Relaxed structures from a DFT study of SiH3SiH2SiH2 adsorbed on Ru/Si-terminated CsCl-type RuSi(110)

They can include metastable forms and reference structures, such as a clean host or a free molecule. Learned potentials proposed many of the starting structures, and made any amorphous part.

A slab (H7Ru32Si35), relaxed in rev-vdW-DF2 with the first 32 atoms held:
74
Lattice="10.1525 0 0 -3.3842 9.5719 0 0 0 22.5" pbc="T T F"
Ru 0.846 1.196 6
Si 3.384 1.196 6
Ru 5.922 1.196 6
Si 8.46 1.196 6
Si 0 3.59 6
Ru 2.538 3.59 6
Si 5.076 3.59 6
Ru 7.614 3.59 6
Ru -0.846 5.982 6
Si 1.692 5.982 6
Ru 4.23 5.982 6
Si 6.768 5.982 6
Si -1.692 8.375 6
Ru 0.846 8.375 6
Si 3.384 8.375 6
Ru 5.922 8.375 6
Si 0 0 8.072
Ru 2.538 0 8.072
Si 5.076 0 8.072
Ru 7.614 0 8.072
Ru -0.846 2.393 8.072
Si 1.692 2.393 8.072
Ru 4.23 2.393 8.072
Si 6.768 2.393 8.072
Si -1.692 4.786 8.072
Ru 0.846 4.786 8.072
Si 3.384 4.786 8.072
Ru 5.922 4.786 8.072
Ru -2.538 7.179 8.072
Si 0 7.179 8.072
Ru 2.538 7.179 8.072
Si 5.076 7.179 8.072
Ru 0.84 1.206 10.144
Ru 5.921 1.201 10.079
Ru 7.664 3.549 10.128
Ru -0.87 5.971 10.132
Si 1.723 5.982 10.144
Ru 4.192 6.016 10.124
Ru 5.962 8.345 10.129
Ru 0.88 8.377 10.105
Si 3.407 1.224 10.171
Si 8.448 1.171 10.157
Si -0.002 3.581 10.175
Ru 2.485 3.626 10.165
Si 5.073 3.59 10.164
Si 6.736 5.974 10.193
Si -1.716 8.394 10.178
Si 3.405 8.392 10.169
Si 0.008 7.186 11.982
Ru 7.6 0.015 12.108
Ru 4.256 2.402 12.121
Ru 5.902 4.742 12.107
Si 5.082 0.034 12.231
Si 1.771 2.329 12.231
Si 8.368 4.795 12.189
Ru -0.842 9.492 12.189
Si -0.005 0.025 12.252
Ru -0.792 2.384 12.277
Si 6.783 2.409 12.316
Si 3.387 4.748 12.347
Ru 0.769 4.841 12.343
Ru 2.544 7.145 12.25
Si 5.069 7.148 12.275
Ru 7.581 7.225 12.277
H 9.207 2.245 13.981
H -2.229 7.004 14.019
H 2.373 7.391 13.973
Si 0.962 6.434 14.194
Si -0.915 8.059 14.172
Si 0.056 3.633 14.296
H 1.055 2.966 15.191
H -0.956 4.264 15.209
H -1.299 8.56 15.534
H 1.417 5.998 15.559

A slab (H7Ru32Si35), relaxed in rev-vdW-DF2 with the first 32 atoms held:
74
Lattice="10.1525 0 0 -3.3842 9.5719 0 0 0 22.5" pbc="T T F"
Ru 0.846 1.196 6
Si 3.384 1.196 6
Ru 5.922 1.196 6
Si 8.46 1.196 6
Si 0 3.59 6
Ru 2.538 3.59 6
Si 5.076 3.59 6
Ru 7.614 3.59 6
Ru -0.846 5.982 6
Si 1.692 5.982 6
Ru 4.23 5.982 6
Si 6.768 5.982 6
Si -1.692 8.375 6
Ru 0.846 8.375 6
Si 3.384 8.375 6
Ru 5.922 8.375 6
Si 0 0 8.072
Ru 2.538 0 8.072
Si 5.076 0 8.072
Ru 7.614 0 8.072
Ru -0.846 2.393 8.072
Si 1.692 2.393 8.072
Ru 4.23 2.393 8.072
Si 6.768 2.393 8.072
Si -1.692 4.786 8.072
Ru 0.846 4.786 8.072
Si 3.384 4.786 8.072
Ru 5.922 4.786 8.072
Ru -2.538 7.179 8.072
Si 0 7.179 8.072
Ru 2.538 7.179 8.072
Si 5.076 7.179 8.072
Ru 0.834 1.201 10.091
Ru 5.952 1.165 10.123
Ru 2.495 3.612 10.12
Ru 7.623 3.58 10.091
Ru -0.81 5.95 10.12
Ru 4.186 6.007 10.133
Ru 0.884 8.342 10.133
Ru 5.883 8.392 10.123
Si 3.376 1.209 10.176
Si 8.459 1.194 10.156
Si -0.007 3.58 10.177
Si 5.076 3.594 10.182
Si 1.68 5.966 10.181
Si 6.783 5.979 10.176
Si -1.688 8.377 10.182
Si 3.379 8.368 10.155
Ru 2.549 0.032 12.117
Ru 4.216 2.406 12.119
Ru 5.949 4.806 12.117
Ru -2.521 7.17 12.119
Ru 9.23 2.285 12.164
Si 6.719 2.436 12.22
Si 3.45 4.769 12.231
Si -0.037 7.235 12.231
Si -3.327 9.539 12.22
Si 5.042 0.046 12.254
Si 1.672 2.38 12.298
Ru 0.83 4.763 12.262
Si 8.455 4.762 12.298
Ru 2.503 7.129 12.335
Si 5.131 7.161 12.255
Ru 4.185 9.507 12.29
H 0.754 4.651 13.984
Si 8.468 1.207 14.228
Si 1.72 6.023 14.329
Si 3.398 8.396 14.286
H 9.458 0.542 15.141
H 7.509 1.918 15.141
H 2.678 5.291 15.217
H 0.71 6.681 15.216
H 4.354 7.672 15.19
H 2.396 9.056 15.188
